Relaxed structures: Ta7Ir6

Films of Ta7Ir6 with (10-11) faces were cut to different thicknesses. Each has the bulk's composition, and bare surfaces. The in-plane lattice was held at the bulk's, and all atoms relaxed.

Ta7Ir6 (R-3m), relaxed in PBEsol:
{"group": "R-3m", "cell": {"a": 5.226, "c": 26.69}, "sites": [["Ir", "18h", 0.0048, 0.5024, 0.4126], ["Ta", "3a", 0, 0, 0], ["Ta", "6c", 0, 0, 0.1662], ["Ta", "6c", 0, 0, 0.3463], ["Ta", "6c", 0, 0, 0.4507]]}

The (10-11) surface of Ta7Ir6 (R-3m), 4.5 Å film, relaxed in r2SCAN:
13
Lattice="5.2537 0 0 -2.6268 9.0476 0 0 0 17.0224" pbc="T T F"
Ir 0 6.233 6.674
Ta 2.627 5.487 6.82
Ta 2.627 8.249 7.218
Ta 0 3.952 7.961
Ir 1.273 1.483 8.089
Ir 3.981 1.483 8.089
Ta 0 8.289 8.511
Ir -1.354 6.047 8.934
Ir 1.354 6.047 8.934
Ta 2.627 3.578 9.061
Ta 2.627 8.329 9.804
Ta 0 2.043 10.202
Ir 2.627 1.297 10.348

The (10-11) surface of Ta7Ir6 (R-3m), 4.5 Å film, relaxed in PBEsol:
13
Lattice="5.2258 0 0 -2.6129 9.0235 0 0 0 17.0224" pbc="T T F"
Ir 0 6.222 6.706
Ta 2.613 5.448 6.844
Ta 2.613 8.212 7.218
Ta 0 3.937 7.978
Ir 1.266 1.467 8.067
Ir 3.96 1.467 8.067
Ta 0 8.267 8.511
Ta 2.613 3.573 9.044
Ir -1.347 6.043 8.956
Ir 1.347 6.043 8.956
Ta 2.613 8.322 9.804
Ta 0 2.062 10.179
Ir 2.613 1.288 10.316

The (10-11) surface of Ta7Ir6 (R-3m), 8.9 Å film, relaxed in r2SCAN:
26
Lattice="5.2537 0 0 -2.6268 9.0476 0 0 0 21.4845" pbc="T T F"
Ir 0 6.103 6.62
Ta 2.627 5.431 6.823
Ta 2.627 8.194 7.273
Ta 0 3.89 7.975
Ir 1.277 1.539 8.11
Ir 3.977 1.539 8.11
Ta 0 8.306 8.308
Ir -1.33 6.117 8.947
Ir 1.33 6.117 8.947
Ta 2.627 3.605 9.305
Ta 2.627 8.365 10.06
Ir 2.627 1.019 10.3
Ta 0 2.095 10.481
Ta 0 4.677 11.003
Ir 2.627 5.753 11.184
Ta 0 7.454 11.424
Ta 2.627 3.167 12.179
Ir 1.33 0.655 12.538
Ir 3.924 0.655 12.538
Ta 2.627 7.513 13.177
Ir -1.277 5.233 13.375
Ir 1.277 5.233 13.375
Ta 0 2.881 13.51
Ta 0 7.625 14.211
Ta 2.627 1.341 14.662
Ir 0 0.669 14.865

The (10-11) surface of Ta7Ir6 (R-3m), 8.9 Å film, relaxed in PBEsol:
26
Lattice="5.2258 0 0 -2.6129 9.0235 0 0 0 21.4845" pbc="T T F"
Ir 0 6.087 6.652
Ta 2.613 5.39 6.856
Ta 2.613 8.156 7.296
Ta 0 3.872 7.992
Ir 1.271 1.537 8.116
Ir 3.955 1.537 8.116
Ta 0 8.288 8.295
Ir -1.319 6.11 8.969
Ir 1.319 6.11 8.969
Ta 2.613 3.608 9.313
Ta 2.613 8.348 10.08
Ir 2.613 1.018 10.293
Ta 0 2.09 10.485
Ta 0 4.664 10.999
Ir 2.613 5.735 11.192
Ta 0 7.429 11.405
Ta 2.613 3.146 12.171
Ir 1.319 0.644 12.515
Ir 3.907 0.644 12.515
Ta 2.613 7.49 13.189
Ir -1.271 5.217 13.369
Ir 1.271 5.217 13.369
Ta 0 2.882 13.493
Ta 0 7.621 14.189
Ta 2.613 1.363 14.629
Ir 0 0.667 14.833

The (10-11) surface of Ta7Ir6 (R-3m), 13.4 Å film, relaxed in r2SCAN:
39
Lattice="5.2537 0 0 -2.6268 9.0476 0 0 0 25.9465" pbc="T T F"
Ir 0 6.07 6.587
Ta 2.627 5.406 6.812
Ta 2.627 8.183 7.252
Ta 0 3.875 7.977
Ir 1.273 1.532 8.111
Ir 3.981 1.532 8.111
Ta 0 8.302 8.301
Ir -1.325 6.111 8.912
Ir 1.325 6.111 8.912
Ta 2.627 3.587 9.322
Ta 2.627 8.376 10.026
Ir 2.627 1.032 10.3
Ta 0 2.086 10.526
Ta 0 4.671 11.019
Ir 2.627 5.706 11.122
Ta 0 7.482 11.386
Ta 2.627 3.147 12.251
Ir 1.334 0.688 12.541
Ir 3.92 0.688 12.541
Ta 2.627 7.53 12.973
Ir -1.293 5.325 13.405
Ir 1.293 5.325 13.405
Ta 0 2.866 13.695
Ta 0 7.579 14.561
Ir 0 0.307 14.824
Ta 2.627 1.342 14.927
Ta 2.627 3.927 15.42
Ir 0 4.981 15.647
Ta 2.627 6.685 15.92
Ta 0 2.426 16.625
Ir -1.325 8.95 17.035
Ir 1.325 8.95 17.035
Ta 0 6.758 17.646
Ir 1.354 4.481 17.836
Ir 3.9 4.481 17.836
Ta 2.627 2.138 17.969
Ta 2.627 6.877 18.694
Ta 0 0.607 19.135
Ir 0 8.99 19.359

The (10-11) surface of Ta7Ir6 (R-3m), 13.4 Å film, relaxed in PBEsol:
39
Lattice="5.2258 0 0 -2.6129 9.0235 0 0 0 25.9465" pbc="T T F"
Ir 0 6.056 6.629
Ta 2.613 5.367 6.852
Ta 2.613 8.143 7.288
Ta 0 3.855 8.003
Ir 1.267 1.524 8.128
Ir 3.959 1.524 8.128
Ta 0 8.279 8.305
Ir -1.315 6.099 8.945
Ir 1.315 6.099 8.945
Ta 2.613 3.586 9.331
Ta 2.613 8.365 10.055
Ir 2.613 1.029 10.307
Ta 0 2.088 10.538
Ta 0 4.66 11.03
Ir 2.613 5.685 11.137
Ta 0 7.46 11.386
Ta 2.613 3.134 12.247
Ir 1.326 0.689 12.539
Ir 3.9 0.689 12.539
Ta 2.613 7.51 12.973
Ir -1.287 5.308 13.407
Ir 1.287 5.308 13.407
Ta 0 2.863 13.7
Ta 0 7.56 14.56
Ir 0 0.312 14.809
Ta 2.613 1.337 14.916
Ta 2.613 3.909 15.408
Ir 0 4.968 15.64
Ta 2.613 6.656 15.891
Ta 0 2.411 16.616
Ir -1.315 8.921 17.001
Ir 1.315 8.921 17.001
Ta 0 6.742 17.642
Ir 1.346 4.473 17.818
Ir 3.88 4.473 17.818
Ta 2.613 2.142 17.943
Ta 2.613 6.877 18.659
Ta 0 0.63 19.094
Ir 0 8.965 19.318
